Relaxed structures from a DFT study of interstitial Mg at the 30° Shockley partial in Si (Fd-3m)

They can include metastable forms and reference structures, such as a clean host or a free molecule. Learned potentials proposed many of the starting structures, and made any amorphous part.

The defect in the dipole's cell (MgSi576, charge -2), relaxed in r2SCAN:
577
Lattice="20.5541 -18.8822 0.9265 19.5229 18.8822 -0.7957 0 0 15.3992" pbc="T T T"
Si 11.989 9.029 -0.318
Si 27.564 9.823 -0.267
Si 16.492 5.89 -0.158
Si 25.374 6.673 -0.187
Si 25.357 9.022 -0.19
Si 14.228 9.813 -0.204
Si 14.256 12.181 -0.178
Si 16.545 3.534 -0.091
Si 23.217 3.533 -0.086
Si 23.164 5.885 -0.137
Si 18.717 6.671 -0.132
Si 18.7 9.027 -0.143
Si 20.924 9.809 -0.139
Si 20.935 12.165 -0.106
Si 16.497 12.957 -0.113
Si 23.155 12.95 -0.132
Si 23.192 15.306 -0.061
Si 16.561 15.316 -0.034
Si 18.801 16.109 -0.01
Si 12.381 -0.413 0.147
Si 14.552 0.389 0.073
Si 21.116 0.389 0.053
Si 25.75 -2.748 0.243
Si 12.427 -2.78 0.274
Si 28.078 -6.671 0.4
Si 10.288 -6.034 0.439
Si 10.287 -3.725 0.442
Si 30.315 -3.474 0.442
Si 30.317 -5.868 0.521
Si 8.048 -6.727 0.557
Si 5.877 -2.773 0.675
Si 32.585 -2.725 0.832
Si 5.954 -0.392 0.854
Si 3.79 0.41 0.946
Si 39.553 -0.406 1.077
Si 37.364 0.401 1.129
Si 4.067 2.765 1.168
Si 6.335 3.53 1.25
Si 6.38 5.895 1.325
Si 32.905 -0.382 1.353
Si 33.117 3.605 1.439
Si 33.133 5.945 1.482
Si 8.628 6.65 1.52
Si 30.911 2.858 1.648
Si 28.697 6.711 1.601
Si 28.687 9.052 1.628
Si 10.878 9.836 1.586
Si 9.188 -0.623 1.723
Si 10.95 2.694 1.68
Si 13.131 5.88 1.679
Si 26.499 5.894 1.723
Si 15.351 9.033 1.733
Si 24.248 9.801 1.745
Si 24.339 2.745 1.836
Si 13.172 3.518 1.761
Si 26.539 3.54 1.768
Si 19.833 5.884 1.801
Si 15.361 6.671 1.753
Si 22.051 6.667 1.789
Si 22.031 9.02 1.781
Si 17.583 9.813 1.779
Si 17.604 12.172 1.814
Si 24.251 12.15 1.775
Si 19.834 12.955 1.829
Si 28.856 -0.387 1.896
Si 24.462 0.392 1.929
Si 17.672 2.745 1.855
Si 19.888 3.53 1.857
Si 19.888 15.312 1.906
Si 22.113 16.108 1.889
Si 15.598 -0.401 2.044
Si 22.26 -0.4 1.971
Si 11.249 0.368 2.045
Si 17.801 0.392 2.001
Si 17.964 -16.112 2.101
Si 20.191 -15.317 2.084
Si 20.179 -3.535 2.116
Si 15.729 -2.754 2.135
Si 22.395 -2.751 2.118
Si 20.242 -12.96 2.157
Si 15.823 -12.158 2.208
Si 22.472 -12.177 2.173
Si 15.824 -9.809 2.234
Si 22.49 -9.817 2.203
Si 18.04 -9.026 2.199
Si 24.723 -9.039 2.25
Si 18.019 -6.674 2.187
Si 24.712 -6.676 2.226
Si 13.573 -5.907 2.249
Si 20.236 -5.89 2.176
Si 13.531 -3.554 2.199
Si 26.899 -3.526 2.206
Si 11.386 -9.065 2.35
Si 26.943 -5.887 2.3
Si 9.172 -2.884 2.333
Si 29.128 -2.714 2.297
Si 30.924 0.602 2.302
Si 29.2 -9.851 2.402
Si 11.376 -6.726 2.375
Si 31.455 -6.67 2.474
Si 6.941 -5.955 2.501
Si 6.962 -3.616 2.55
Si 33.698 -5.908 2.667
Si 33.758 -3.541 2.745
Si 7.258 0.365 2.704
Si 36.022 -2.771 2.829
Si 2.721 -0.405 2.865
Si 0.532 0.401 2.92
Si 36.307 -0.419 3.053
Si 34.165 0.429 3.211
Si 7.48 2.706 3.158
Si 34.211 2.799 3.33
Si 32.026 6.717 3.424
Si 9.751 3.434 3.539
Si 29.789 3.709 3.535
Si 9.753 5.825 3.478
Si 29.787 6.02 3.536
Si 11.99 9.026 3.536
Si 11.988 6.648 3.58
Si 14.227 9.816 3.649
Si 27.577 9.811 3.579
Si 14.313 2.735 3.725
Si 27.647 2.771 3.694
Si 16.487 5.886 3.693
Si 23.173 5.885 3.71
Si 18.712 6.669 3.718
Si 25.385 6.674 3.657
Si 18.699 9.026 3.706
Si 25.364 9.024 3.657
Si 20.924 9.81 3.71
Si 14.249 12.185 3.678
Si 20.942 12.168 3.743
Si 16.492 12.957 3.742
Si 23.164 12.954 3.716
Si 27.708 0.405 3.805
Si 21.017 2.744 3.789
Si 16.537 3.528 3.76
Si 23.225 3.531 3.759
Si 16.555 15.317 3.826
Si 23.215 15.311 3.785
Si 18.793 16.107 3.848
Si 18.949 -0.396 3.918
Si 25.531 -0.398 3.887
Si 21.151 0.392 3.893
Si 21.278 -16.113 4.002
Si 23.521 -15.32 4.027
Si 19.058 -2.749 4.031
Si 14.442 0.387 3.952
Si 16.896 -15.298 4.053
Si 23.579 -12.96 4.102
Si 16.924 -12.946 4.117
Si 19.144 -12.165 4.092
Si 19.151 -9.81 4.121
Si 21.375 -9.029 4.125
Si 21.355 -6.673 4.109
Si 16.906 -5.892 4.113
Si 23.581 -5.895 4.136
Si 16.851 -3.54 4.059
Si 23.527 -3.539 4.064
Si 12.419 -2.775 4.13
Si 25.749 -2.744 4.098
Si 12.23 -0.43 4.052
Si 25.822 -12.186 4.167
Si 12.508 -9.833 4.246
Si 25.847 -9.818 4.188
Si 14.714 -9.029 4.169
Si 14.696 -6.68 4.162
Si 28.087 -9.035 4.301
Si 28.093 -6.656 4.251
Si 10.245 -5.914 4.296
Si 10.228 -3.552 4.306
Si 30.349 -3.453 4.283
Si 8.045 -6.725 4.407
Si 30.333 -5.841 4.354
Si 5.919 -2.792 4.519
Si 6.134 -0.43 4.643
Si 32.633 -2.73 4.659
Si 3.927 0.392 4.753
Si 30.931 0.62 4.758
Si 39.504 -0.407 4.967
Si 37.315 0.399 5.033
Si 4.086 2.757 5.008
Si 32.982 -0.401 5.056
Si 6.349 3.52 5.083
Si 6.388 5.889 5.166
Si 33.129 3.628 5.266
Si 33.138 5.963 5.331
Si 30.928 2.877 5.376
Si 8.633 6.65 5.365
Si 10.873 9.845 5.433
Si 10.922 2.679 5.546
Si 13.123 5.868 5.533
Si 28.69 6.726 5.494
Si 28.684 9.062 5.499
Si 13.157 3.502 5.616
Si 26.531 3.548 5.618
Si 19.835 5.885 5.647
Si 26.493 5.902 5.579
Si 15.355 6.663 5.604
Si 22.052 6.667 5.633
Si 15.349 9.027 5.583
Si 22.031 9.019 5.629
Si 17.583 9.808 5.629
Si 24.247 9.801 5.591
Si 24.247 12.148 5.627
Si 28.97 -0.359 5.674
Si 17.676 2.746 5.7
Si 24.334 2.748 5.692
Si 19.891 3.531 5.703
Si 17.606 12.168 5.661
Si 19.837 12.954 5.677
Si 22.125 16.108 5.731
Si 15.628 -0.402 5.849
Si 22.246 -0.399 5.842
Si 17.821 0.394 5.822
Si 24.444 0.395 5.81
Si 19.897 15.312 5.752
Si 20.187 -15.315 5.943
Si 17.96 -16.113 5.963
Si 20.24 -12.958 6.01
Si 22.47 -12.171 6.027
Si 18.018 -6.671 6.041
Si 20.235 -5.889 6.028
Si 13.537 -3.557 6.047
Si 20.177 -3.535 5.967
Si 15.733 -2.755 5.976
Si 22.392 -2.751 5.969
Si 11.097 0.348 5.993
Si 15.828 -12.15 6.056
Si 15.826 -9.802 6.086
Si 22.491 -9.812 6.054
Si 18.042 -9.022 6.051
Si 24.725 -9.031 6.101
Si 24.717 -6.668 6.076
Si 13.578 -5.909 6.091
Si 26.951 -5.875 6.148
Si 26.916 -3.508 6.057
Si 29.152 -2.687 6.129
Si 11.386 -9.066 6.175
Si 11.38 -6.73 6.176
Si 29.201 -9.85 6.251
Si 31.442 -6.655 6.322
Si 9.146 -2.872 6.312
Si 6.935 -5.96 6.355
Si 6.946 -3.622 6.43
Si 33.687 -5.896 6.522
Si 33.729 -3.528 6.606
Si 35.993 -2.764 6.682
Si 2.781 -0.404 6.666
Si 0.588 0.399 6.734
Si 7.097 0.394 6.657
Si 36.161 -0.4 6.939
Si 9.148 -0.619 6.967
Si 7.452 2.725 7.027
Si 33.956 0.422 7.057
Si 34.159 2.786 7.171
Si 9.745 5.832 7.331
Si 32.025 6.725 7.276
Si 9.736 3.444 7.395
Si 29.836 3.568 7.365
Si 29.821 5.923 7.378
Si 11.983 6.652 7.429
Si 11.988 9.031 7.383
Si 27.564 9.825 7.431
Si 27.649 2.772 7.536
Si 16.492 5.89 7.542
Si 25.371 6.68 7.505
Si 25.356 9.027 7.505
Si 14.227 9.814 7.496
Si 14.251 12.183 7.523
Si 27.826 0.424 7.606
Si 14.327 2.735 7.572
Si 21.007 2.743 7.639
Si 16.545 3.534 7.608
Si 23.214 3.534 7.609
Si 23.163 5.887 7.56
Si 18.718 6.67 7.568
Si 18.701 9.026 7.556
Si 20.925 9.808 7.56
Si 20.937 12.165 7.594
Si 23.157 12.95 7.568
Si 16.494 12.956 7.586
Si 23.196 15.306 7.64
Si 25.617 -0.393 7.715
Si 21.112 0.39 7.746
Si 16.553 15.316 7.667
Si 18.797 16.108 7.69
Si 21.293 -16.114 7.847
Si 12.382 -0.413 7.847
Si 18.91 -0.398 7.774
Si 14.552 0.389 7.772
Si 16.863 -15.315 7.904
Si 23.533 -15.322 7.869
Si 23.585 -12.963 7.946
Si 19.134 -12.172 7.943
Si 16.842 -3.537 7.909
Si 23.53 -3.533 7.911
Si 19.049 -2.75 7.88
Si 25.754 -2.741 7.945
Si 16.911 -12.957 7.968
Si 25.828 -12.192 8.012
Si 19.149 -9.814 7.971
Si 25.848 -9.822 8.036
Si 14.708 -9.03 8.021
Si 21.374 -9.03 7.976
Si 14.686 -6.681 8.015
Si 21.358 -6.673 7.959
Si 16.897 -5.89 7.965
Si 23.584 -5.891 7.985
Si 12.428 -2.78 7.973
Si 12.493 -9.813 8.099
Si 28.086 -6.656 8.104
Si 10.289 -6.034 8.139
Si 10.288 -3.725 8.142
Si 30.321 -3.439 8.146
Si 28.086 -9.037 8.151
Si 30.32 -5.831 8.209
Si 8.048 -6.725 8.257
Si 5.88 -2.775 8.376
Si 32.593 -2.715 8.531
Si 5.959 -0.394 8.553
Si 3.797 0.409 8.646
Si 39.546 -0.406 8.777
Si 37.351 0.398 8.834
Si 4.069 2.765 8.869
Si 6.337 3.53 8.949
Si 32.825 -0.376 8.984
Si 6.38 5.895 9.024
Si 33.111 3.613 9.133
Si 33.132 5.951 9.18
Si 8.628 6.651 9.219
Si 30.896 2.892 9.328
Si 28.691 6.724 9.302
Si 28.685 9.061 9.33
Si 10.872 9.845 9.282
Si 9.19 -0.624 9.423
Si 10.95 2.694 9.379
Si 13.131 5.88 9.378
Si 26.491 5.913 9.417
Si 15.351 9.033 9.433
Si 24.249 9.802 9.444
Si 24.334 2.751 9.533
Si 13.172 3.518 9.46
Si 26.526 3.565 9.455
Si 19.834 5.884 9.5
Si 15.361 6.671 9.453
Si 22.052 6.667 9.488
Si 22.032 9.019 9.481
Si 17.583 9.812 9.479
Si 17.602 12.171 9.512
Si 24.252 12.15 9.475
Si 19.833 12.954 9.528
Si 28.821 -0.37 9.6
Si 24.453 0.397 9.616
Si 17.672 2.745 9.555
Si 19.889 3.529 9.556
Si 19.885 15.311 9.605
Si 22.112 16.107 9.587
Si 15.598 -0.401 9.743
Si 22.252 -0.398 9.663
Si 11.25 0.369 9.744
Si 17.801 0.392 9.699
Si 17.963 -16.115 9.802
Si 20.19 -15.319 9.785
Si 20.175 -3.535 9.812
Si 15.729 -2.754 9.834
Si 22.389 -2.75 9.813
Si 20.242 -12.961 9.857
Si 15.822 -12.155 9.908
Si 22.472 -12.177 9.874
Si 15.824 -9.806 9.934
Si 22.49 -9.817 9.903
Si 18.04 -9.025 9.898
Si 24.722 -9.038 9.95
Si 18.019 -6.673 9.886
Si 24.71 -6.675 9.926
Si 13.574 -5.905 9.95
Si 20.235 -5.889 9.875
Si 13.532 -3.553 9.899
Si 26.893 -3.521 9.911
Si 30.883 0.632 9.896
Si 26.94 -5.883 10.002
Si 9.174 -2.884 10.034
Si 29.115 -2.694 10.002
Si 29.198 -9.849 10.103
Si 11.386 -9.062 10.052
Si 11.377 -6.724 10.077
Si 31.441 -6.655 10.169
Si 6.942 -5.957 10.202
Si 6.965 -3.618 10.251
Si 33.69 -5.9 10.366
Si 33.728 -3.533 10.449
Si 7.26 0.364 10.404
Si 36.001 -2.772 10.526
Si 2.724 -0.406 10.561
Si 0.535 0.399 10.614
Si 36.268 -0.416 10.753
Si 34.1 0.39 10.849
Si 7.481 2.706 10.857
Si 34.193 2.768 11.01
Si 32.025 6.716 11.125
Si 9.751 3.435 11.238
Si 29.783 3.718 11.225
Si 9.753 5.825 11.177
Si 29.783 6.027 11.236
Si 11.988 9.03 11.232
Si 11.987 6.651 11.277
Si 14.225 9.817 11.347
Si 27.578 9.811 11.285
Si 27.638 0.454 11.444
Si 14.313 2.735 11.425
Si 27.628 2.807 11.379
Si 16.487 5.885 11.393
Si 23.172 5.886 11.41
Si 18.713 6.668 11.418
Si 25.383 6.679 11.358
Si 18.7 9.026 11.406
Si 25.363 9.028 11.358
Si 20.924 9.809 11.409
Si 14.245 12.187 11.377
Si 20.941 12.167 11.442
Si 16.489 12.956 11.441
Si 23.164 12.952 11.416
Si 21.017 2.744 11.489
Si 16.538 3.527 11.46
Si 23.224 3.533 11.46
Si 16.542 15.314 11.523
Si 23.214 15.309 11.484
Si 18.784 16.108 11.543
Si 18.949 -0.396 11.616
Si 25.492 -0.396 11.582
Si 21.15 0.392 11.59
Si 21.278 -16.115 11.701
Si 16.879 -15.313 11.748
Si 23.52 -15.321 11.727
Si 19.058 -2.749 11.729
Si 14.443 0.386 11.652
Si 16.917 -12.957 11.815
Si 23.579 -12.962 11.801
Si 19.138 -12.171 11.791
Si 19.147 -9.815 11.82
Si 21.372 -9.032 11.824
Si 21.352 -6.676 11.808
Si 16.906 -5.892 11.813
Si 23.577 -5.895 11.835
Si 16.851 -3.54 11.758
Si 23.515 -3.538 11.759
Si 12.421 -2.775 11.831
Si 25.73 -2.739 11.793
Si 12.231 -0.43 11.753
Si 25.821 -12.187 11.867
Si 12.509 -9.834 11.948
Si 25.845 -9.82 11.888
Si 14.714 -9.029 11.869
Si 14.696 -6.68 11.863
Si 28.084 -9.036 12.001
Si 28.087 -6.657 11.953
Si 10.245 -5.913 11.998
Si 10.229 -3.552 12.007
Si 30.324 -3.451 11.986
Si 8.046 -6.725 12.11
Si 30.323 -5.839 12.06
Si 5.918 -2.793 12.218
Si 6.134 -0.43 12.342
Si 30.885 0.606 12.346
Si 32.603 -2.733 12.381
Si 3.926 0.392 12.45
Si 39.502 -0.407 12.655
Si 37.313 0.398 12.717
Si 4.086 2.756 12.708
Si 32.938 -0.407 12.761
Si 6.349 3.52 12.782
Si 6.388 5.888 12.865
Si 33.122 3.599 12.957
Si 33.134 5.941 13.027
Si 30.915 2.849 13.057
Si 8.633 6.649 13.064
Si 10.873 9.843 13.131
Si 10.922 2.68 13.246
Si 13.122 5.87 13.231
Si 28.693 6.716 13.202
Si 28.687 9.055 13.204
Si 28.88 -0.367 13.302
Si 13.157 3.502 13.315
Si 26.528 3.555 13.321
Si 19.836 5.885 13.348
Si 26.491 5.905 13.282
Si 15.355 6.664 13.303
Si 22.053 6.667 13.335
Si 15.349 9.027 13.281
Si 22.031 9.019 13.329
Si 17.583 9.808 13.328
Si 24.247 9.799 13.294
Si 24.247 12.147 13.329
Si 17.677 2.746 13.401
Si 24.332 2.75 13.393
Si 19.892 3.53 13.404
Si 17.605 12.168 13.36
Si 19.836 12.954 13.375
Si 19.892 15.312 13.447
Si 22.121 16.108 13.427
Si 15.629 -0.402 13.55
Si 22.238 -0.4 13.543
Si 17.824 0.394 13.523
Si 24.432 0.397 13.514
Si 20.182 -15.318 13.64
Si 17.954 -16.115 13.657
Si 20.237 -12.961 13.709
Si 22.467 -12.174 13.726
Si 18.016 -6.674 13.74
Si 20.233 -5.891 13.727
Si 13.538 -3.557 13.748
Si 20.174 -3.536 13.667
Si 26.889 -3.521 13.744
Si 15.735 -2.755 13.676
Si 22.389 -2.752 13.67
Si 11.096 0.349 13.693
Si 15.822 -12.159 13.754
Si 15.823 -9.81 13.785
Si 22.488 -9.816 13.753
Si 18.039 -9.027 13.75
Si 24.721 -9.036 13.801
Si 24.712 -6.673 13.775
Si 13.579 -5.91 13.792
Si 26.943 -5.886 13.85
Si 29.126 -2.707 13.833
Si 29.2 -9.851 13.95
Si 11.387 -9.069 13.876
Si 11.381 -6.731 13.877
Si 31.441 -6.659 14.024
Si 9.145 -2.871 14.011
Si 6.934 -5.959 14.056
Si 6.944 -3.622 14.13
Si 33.688 -5.898 14.226
Si 33.727 -3.529 14.308
Si 35.992 -2.766 14.384
Si 2.777 -0.404 14.362
Si 0.584 0.399 14.428
Si 7.094 0.394 14.357
Si 36.18 -0.404 14.629
Si 9.146 -0.618 14.667
Si 7.451 2.724 14.727
Si 33.97 0.408 14.767
Si 34.154 2.776 14.873
Mg 30.92 -0.641 14.994
Si 9.746 5.832 15.03
Si 32.026 6.711 14.973
Si 9.735 3.444 15.094
Si 29.845 3.525 15.072
Si 29.828 5.893 15.081
Si 11.984 6.651 15.129
Si 27.648 2.76 15.233
Si 27.811 0.412 15.296
Si 14.327 2.735 15.271
Si 21.009 2.743 15.341
Si 25.6 -0.401 15.416
Si 21.29 -16.115 15.544
Si 18.912 -0.398 15.477
Si 16.859 -15.321 15.602
Si 23.53 -15.324 15.567
Si 23.582 -12.965 15.644
Si 19.132 -12.175 15.642
Si 16.843 -3.539 15.61
Si 23.527 -3.537 15.611
Si 19.051 -2.75 15.582
Si 16.908 -12.962 15.666
Si 25.825 -12.196 15.711
Si 19.147 -9.818 15.67
Si 25.845 -9.828 15.735
Si 14.707 -9.035 15.72
Si 21.372 -9.033 15.675
Si 14.685 -6.685 15.715
Si 21.356 -6.676 15.658
Si 16.897 -5.893 15.664
Si 23.582 -5.894 15.685
Si 12.493 -9.822 15.797
Si 28.082 -9.045 15.849
